Relaxed structures: amorphous Ta56La44 oxide

A learned potential made each cell by melting and quenching, and DFT then relaxed it at 0 K.

A cell of the glass, with its volume free (La14O66Ta18), relaxed in r2SCAN+rVV10:
98
Lattice="11.2139 0 0 0 11.2139 0 0 0 11.2139" pbc="T T T"
O 7.983 6.684 0.104
O 0.49 1.525 0.441
O 10.791 7.974 0.428
Ta 4.6 10.862 0.546
O 8.885 0.407 0.686
O 8.437 9.072 0.733
O 5.788 2.348 0.877
O 8.39 4.365 1.108
O 3.963 9.221 1.092
O 6.508 10.788 1.196
O 1.767 6.451 1.444
La 9.594 2.494 1.457
O 5.7 7.31 1.494
Ta 1.938 4.553 1.647
Ta 3.863 7.049 1.554
O 1.817 10.406 1.848
Ta 1.276 0.935 2.056
O 0.097 4.238 2.104
O 3.893 5.203 2.132
O 4.457 0.648 2.227
O 2.268 2.614 2.328
La 7.467 6.059 2.419
La 0.758 8.381 2.356
Ta 5.812 2.261 2.748
O 10.867 0.876 2.95
La 8.21 10.331 2.87
O 7.678 1.541 2.965
O 6.349 4.007 3.115
O 3.142 7.722 3.356
O 9.373 6.677 3.766
O 10.247 9.309 3.798
O 2.062 4.553 3.89
La 3.85 10.271 3.862
O 2.135 0.837 4.001
O 4.308 2.744 3.998
O 6.227 9.624 4.099
O 6.122 6.899 4.191
Ta 2.325 2.732 4.447
O 9.022 3.37 4.469
La 10.897 4.784 4.519
La 4.617 5.164 4.577
O 0.63 7.144 4.571
O 6.165 1.475 4.808
O 1.768 9.552 4.763
Ta 8.051 1.886 4.997
O 9.007 0.288 5.08
Ta 9.917 7.93 5.126
O 0.607 2.628 5.212
La 0.281 0.047 5.335
Ta 2.346 7.726 5.356
Ta 6.119 8.342 5.52
O 8.162 8.451 5.611
O 4.184 8.61 5.682
O 4.134 0.301 5.974
O 3.069 6.127 6.031
O 3.185 2.968 6.202
Ta 4.84 2.007 6.32
O 5.937 3.8 6.261
O 10.073 6.386 6.377
O 10.525 9.319 6.561
O 6.053 6.588 6.665
O 7.675 1.771 6.89
O 6.305 9.61 7.04
O 1.621 8.041 7.08
La 8.434 10.288 7.439
O 9.278 4.089 7.749
Ta 6.268 5.062 7.712
O 1.548 10.813 7.746
O 10.222 1.489 7.908
O 4.877 1.728 8.144
La 4.177 10.275 8.087
O 0.738 5.15 8.212
Ta 10.242 5.684 8.174
Ta 0.547 9.217 8.356
Ta 8.653 2.325 8.532
O 4.674 5.046 8.618
O 4.394 8.128 8.614
La 2.717 6.571 8.746
O 7.531 6.05 8.839
O 10.361 7.692 8.758
O 6.999 3.548 8.989
O 7.954 0.629 9.331
La 0.764 1.1 9.418
O 10.665 10.401 9.367
O 8.143 9.065 9.542
O 1.731 8.635 9.609
O 9.767 5.713 10.09
La 5.896 7.579 10.213
O 5.735 10.243 10.195
O 9.135 3.004 10.277
La 4.623 3.189 10.313
Ta 7.932 4.741 10.505
Ta 9.383 7.763 10.55
O 3.472 0.631 10.59
O 3.758 6.786 10.922
Ta 7.721 10.576 10.876
O 6.137 4.965 10.988
O 2.447 3.986 11.156
